Relaxed surfaces of Cr5Mn2SbO12 (P-1)

Miller indices refer to the conventional cell with roughly a = 5.5 Å, b = 5.1 Å, c = 15.0 Å, alpha = 90.0°, beta = 96.4°, gamma = 90.0°. A slab's termination, or an adsorbate's site, needn't be the most stable one. Unless it was free, the lattice is the bulk crystal's, which may come from another functional.

A (10-2) slab (30 Cr, 12 Mn, 72 O and 6 Sb atoms), relaxed in r2SCAN+U:
120
Lattice="5.072 0 0 0.0821 17.761 0 0 0 27.9738" pbc="T T F"
Mn 2.592 13.522 7.695
Mn 5.061 0.302 7.78
Cr 0.047 8.79 7.759
Cr 2.607 4.5 7.883
O 1.723 11.739 8.011
O 4.299 10.401 8.062
O 4.5 13.431 8.055
O 1.695 15.226 8.113
O 4.191 16.386 8.148
O 1.915 0.27 8.216
O 1.815 8.806 8.218
O 4.185 1.931 8.322
O 1.578 3.111 8.331
O 1.753 6.037 8.309
O 4.199 7.371 8.283
O 4.331 4.533 8.361
Sb 2.615 10.423 9.138
Cr 5.12 14.935 9.091
Cr 0.12 12.028 9.209
Cr 2.567 1.746 9.279
Cr 0.086 5.973 9.33
Sb 2.605 16.511 9.308
Cr 5.085 3.123 9.546
Cr 2.592 7.371 9.509
O 3.535 11.764 10.249
O 1.064 10.619 10.322
O 0.772 13.533 10.25
O 3.54 15.092 10.315
O 3.278 9.006 10.364
O 0.907 16.433 10.37
O 3.334 0.284 10.492
O 0.991 1.657 10.572
O 3.355 3.006 10.614
O 0.832 4.654 10.627
O 3.574 6.008 10.602
O 0.902 7.272 10.555
Mn 2.61 13.408 11.1
Mn 0.086 9.06 11.296
Cr 0.026 0.181 11.487
Cr 2.596 4.534 11.546
Cr 2.551 1.636 11.89
Cr 0.046 5.995 11.913
Mn 0.089 14.933 11.934
Mn 2.618 10.551 12.131
O 1.548 0.198 12.82
O 4.316 1.498 12.832
O 1.813 3.179 12.85
O 4.136 13.373 12.84
O 4.383 16.683 12.835
O 4.127 4.534 12.871
O 1.795 5.858 12.911
O 4.341 7.544 12.905
O 1.685 8.867 12.909
O 4.483 10.377 12.883
O 1.723 12.239 12.864
O 1.97 14.969 12.854
Cr 2.645 16.558 13.749
Cr 0.061 3.055 13.803
Cr 5.117 11.954 13.829
Sb 2.626 7.443 13.882
Cr 0.112 9.04 14.145
Sb 2.603 13.551 14.093
Cr 0.014 0.178 14.172
Cr 2.584 4.436 14.225
O 3.334 0.054 15.125
O 0.831 1.735 15.142
O 0.846 4.311 15.14
O 3.259 6.025 15.121
O 1.093 7.62 15.134
O 3.505 8.755 15.111
O 0.746 10.616 15.091
O 3.544 12.127 15.066
O 0.888 13.449 15.069
O 3.434 15.136 15.063
O 1.102 16.46 15.104
O 3.599 3.035 15.155
Mn 2.611 10.444 15.843
Mn 0.068 6.061 16.041
Cr 2.596 1.597 16.085
Cr 0.111 14.999 16.061
Cr 2.634 16.46 16.428
Cr 0.049 3.052 16.488
Mn 0.071 11.934 16.679
Mn 2.619 7.586 16.874
O 4.397 16.34 17.348
O 1.792 0.227 17.36
O 4.156 1.577 17.403
O 4.327 13.722 17.42
O 1.655 14.986 17.373
O 1.813 2.948 17.483
O 4.323 4.561 17.605
O 1.951 11.987 17.61
O 1.689 5.902 17.66
O 4.457 7.461 17.725
O 1.694 9.23 17.727
O 4.165 10.375 17.653
Cr 0.062 0.11 18.429
Cr 2.637 13.623 18.466
Cr 0.071 15.021 18.645
Cr 2.581 1.487 18.695
Sb 2.624 4.483 18.666
Cr 5.109 8.966 18.767
Sb 2.615 10.57 18.837
Cr 0.109 6.059 18.884
O 3.569 0.122 19.644
O 0.898 16.461 19.613
O 0.963 1.301 19.653
O 1.03 13.622 19.691
O 3.476 14.956 19.665
O 3.232 2.963 19.758
O 1.038 4.607 19.827
O 3.414 12.188 19.756
O 3.534 5.768 19.863
O 0.729 7.562 19.92
O 0.93 10.592 19.913
O 3.506 9.255 19.964
Cr 2.622 16.494 20.092
Mn 0.086 2.93 20.194
Cr 0.11 12.204 20.216
Mn 2.637 7.472 20.279

A (10-1) slab (20 Cr, 8 Mn, 48 O and 4 Sb atoms), relaxed in r2SCAN+U:
80
Lattice="5.072 0 0 0.0805 15.5676 0 0 0 25.9088" pbc="T T F"
O 4.224 5.566 7.502
Mn 5.019 3.735 7.695
O 1.941 3.566 7.818
O 4.17 2.012 8.268
Cr 2.644 5.231 8.489
O 3.905 8.913 8.488
O 1.636 0.728 8.553
Cr 4.909 7.089 8.633
Mn 2.611 14.512 8.71
O 1.132 8.379 8.842
O 4.519 14.582 9.094
Sb 2.525 2.305 9.283
O 3.295 6.712 9.529
Cr 5.052 0.763 9.601
O 0.979 5.534 9.645
O 1.748 12.933 9.571
Cr 5.113 9.823 9.658
Cr 2.677 8.485 9.875
O 3.316 4.173 9.979
O 4.343 11.621 10.04
O 0.846 2.595 10.318
Cr 0.142 13.526 10.61
O 3.452 1.263 10.698
O 1.843 10.162 10.654
Cr 0.027 4.318 10.962
Cr 2.518 5.813 11.049
Sb 2.673 11.972 11.007
O 4.223 8.879 11.101
O 0.772 15.339 11.144
O 1.832 7.582 11.52
O 3.559 13.609 11.695
O 4.321 5.966 11.884
Mn 2.62 15.421 12.015
O 1.112 12.525 12.106
O 1.52 4.648 12.249
Mn 5.035 1.46 12.404
Cr 0.098 7.745 12.406
Cr 2.606 9.25 12.379
O 4.275 3.459 12.586
O 3.271 11.039 12.709
O 1.88 1.764 13.195
O 0.875 9.344 13.318
Cr 2.544 3.553 13.526
Cr 5.052 5.058 13.498
Mn 0.115 11.343 13.501
O 3.63 8.155 13.655
O 4.038 0.278 13.798
Mn 2.611 12.949 13.889
O 0.829 6.837 14.02
O 1.672 14.761 14.209
O 3.318 5.221 14.384
O 0.927 3.924 14.803
O 4.459 13.032 14.76
Sb 2.477 0.831 14.897
Cr 2.632 6.99 14.855
Cr 0.051 8.485 14.942
O 1.698 11.54 15.206
O 3.307 2.641 15.251
Cr 5.089 14.844 15.294
O 4.305 10.208 15.587
O 0.808 1.182 15.864
O 1.834 8.63 15.925
Cr 2.473 4.318 16.029
Cr 0.037 2.98 16.246
O 4.172 7.269 16.259
Cr 0.098 12.04 16.303
O 3.483 15.438 16.333
O 1.856 6.091 16.375
Sb 2.626 10.498 16.621
O 0.712 13.789 16.81
O 4.019 4.424 17.062
Mn 2.62 13.859 17.195
Cr 0.242 5.714 17.271
O 1.246 3.89 17.417
Cr 2.506 7.572 17.415
O 3.514 12.075 17.351
O 0.981 10.792 17.636
O 3.21 9.237 18.086
Mn 0.132 9.068 18.209
O 0.926 7.237 18.402

A (001) slab (10 Cr, 4 Mn, 24 O and 2 Sb atoms), relaxed in r2SCAN+U:
40
Lattice="5.072 0 0 -0.0016 5.487 0 0 0 28.0013" pbc="T T F"
O 4.494 3.499 7.252
O 3.527 0.669 7.435
Mn 2.73 2.671 7.429
Cr 0.035 5.142 7.815
O 1.121 1.271 8.279
O 1.685 4.199 8.474
Sb 2.616 0.298 9.14
Mn 0.068 2.761 9.185
O 4.356 4.946 9.647
O 3.241 2.091 9.742
O 1.798 0.298 11.034
O 0.849 3.045 11.146
Cr 2.579 2.181 11.538
Cr 0.056 4.86 11.492
O 4.126 0.987 12.198
O 3.592 3.753 12.2
Cr 0.056 2.583 12.901
Cr 2.596 5.336 12.889
O 1.791 1.683 13.32
O 0.841 4.446 13.289
O 4.309 2.609 14.712
O 3.358 5.373 14.681
Cr 2.554 1.72 15.112
Cr 0.022 4.473 15.1
O 1.025 0.582 15.804
O 1.558 3.303 15.801
Cr 0.022 2.196 16.509
Cr 2.57 4.875 16.463
O 4.301 4.011 16.855
O 3.353 1.271 16.967
O 1.909 4.964 18.26
O 0.793 2.11 18.354
Mn 0.01 4.295 18.816
Sb 2.535 1.271 18.862
O 3.465 2.857 19.527
O 4.03 0.298 19.722
Cr 0.042 1.914 20.186
O 1.624 0.9 20.566
Mn 2.42 4.385 20.572
O 0.655 3.557 20.749

A (1-10) slab (30 Cr, 12 Mn, 72 O and 6 Sb atoms), relaxed in r2SCAN+U:
120
Lattice="7.471 0 0 -1.2057 15.1 0 0 0 24.1514" pbc="T T F"
Sb 1.496 12.398 7.179
O 3.472 13.05 7.201
O 0.499 14.245 7.178
O 0.507 1.87 7.307
O 5.429 3.087 7.303
Mn 2.475 0.998 7.45
O 3.99 5.66 7.384
O 1.313 6.853 7.382
O -0.075 9.314 7.406
O 4.757 10.538 7.383
Mn 5.244 12.345 7.639
Cr 6.151 1.332 7.699
Cr 5.736 4.871 7.815
Cr 2.214 5.187 7.78
Cr 1.719 8.647 7.845
Cr 5.618 8.803 7.826
O 4.359 0.707 8.159
O 2.549 3.311 8.203
O 5.446 14.337 8.238
O -0.465 11.956 8.298
O 0.222 4.638 8.37
O 6.054 6.927 8.373
O 3.656 8.379 8.36
O 1.991 10.58 8.427
Cr 3.543 14.036 8.88
Sb 0.813 2.796 9.026
Mn -0.203 14.091 8.952
Cr 0.404 6.567 9.105
Cr 4.195 6.599 9.103
Cr 3.826 10.244 9.112
Cr 0.103 10.259 9.12
O 1.682 13.329 9.148
Mn 4.316 2.817 9.155
O 6.487 2.06 9.449
O 1.655 1.053 9.586
O 5.017 4.828 9.581
O 2.317 5.902 9.561
O 0.944 8.413 9.585
O 5.732 9.585 9.574
O 4.29 12.145 9.58
O -0.786 13.487 10.839
O 3.989 14.468 10.779
O 1.321 3.379 10.866
O -0.066 5.988 10.959
O 4.718 7.155 10.962
O 3.354 9.64 10.963
O 0.658 10.766 10.964
O 3.908 2.139 11.088
Mn 1.401 12.719 11.132
Mn 6.014 1.204 11.253
Sb 4.894 12.772 11.344
Cr 1.78 5.278 11.381
Cr 5.588 5.369 11.356
Cr 1.507 8.989 11.375
Cr 5.244 8.982 11.379
Cr 2.069 1.476 11.453
O 5.969 3.59 12.005
O 1.327 14.771 11.969
O 3.658 4.906 12.078
O 2.031 7.183 12.072
O -0.381 8.662 12.079
O 5.463 10.939 12.072
O 3.152 12.256 12.147
O 0.322 1.076 12.18
Cr -0.419 14.37 12.697
Sb 4.227 3.074 12.808
Cr 0.143 6.856 12.775
Cr 3.876 6.863 12.771
Cr 3.533 10.476 12.794
Cr -0.131 10.567 12.769
Mn 3.107 14.643 12.897
Mn 0.249 3.125 13.019
O 5.215 13.706 13.063
O 0.992 5.079 13.186
O 5.767 6.205 13.187
O 4.403 8.69 13.188
O 1.716 9.857 13.191
O 2.435 2.359 13.311
O 0.329 12.467 13.283
O 5.133 1.378 13.374
O 4.831 3.701 14.572
O 3.389 6.261 14.577
O 0.706 7.432 14.565
O -0.667 9.944 14.589
O 4.104 11.018 14.568
O -0.006 14.794 14.564
O 2.634 13.788 14.7
O -0.031 2.516 15.005
Cr 1.546 5.588 15.031
Cr 5.295 5.602 15.039
Cr 4.926 9.247 15.047
Cr 1.246 9.279 15.045
Mn 4.804 13.03 14.996
Sb 0.837 13.05 15.124
Mn 1.854 1.754 15.2
Cr 5.577 1.811 15.273
O -0.341 5.267 15.724
O 5.465 7.467 15.79
O 3.067 8.919 15.777
O 1.428 11.208 15.779
O 3.676 1.508 15.915
O 2.115 3.89 15.853
O -0.899 12.535 15.945
O 5.968 0.04 15.994
Cr 3.503 7.043 16.324
Cr -0.069 7.2 16.305
Cr 3.385 10.975 16.334
Cr -0.564 10.659 16.369
Mn 3.877 3.502 16.514
Cr 2.97 14.515 16.451
O 1.725 6.532 16.744
Mn -0.825 14.848 16.702
O 4.364 5.309 16.769
O 0.336 8.993 16.768
O 5.13 10.186 16.765
O 3.693 12.759 16.844
O 1.143 13.974 16.843
O 1.155 1.6 16.974
O 5.649 2.798 16.951
Sb 0.155 3.449 16.971
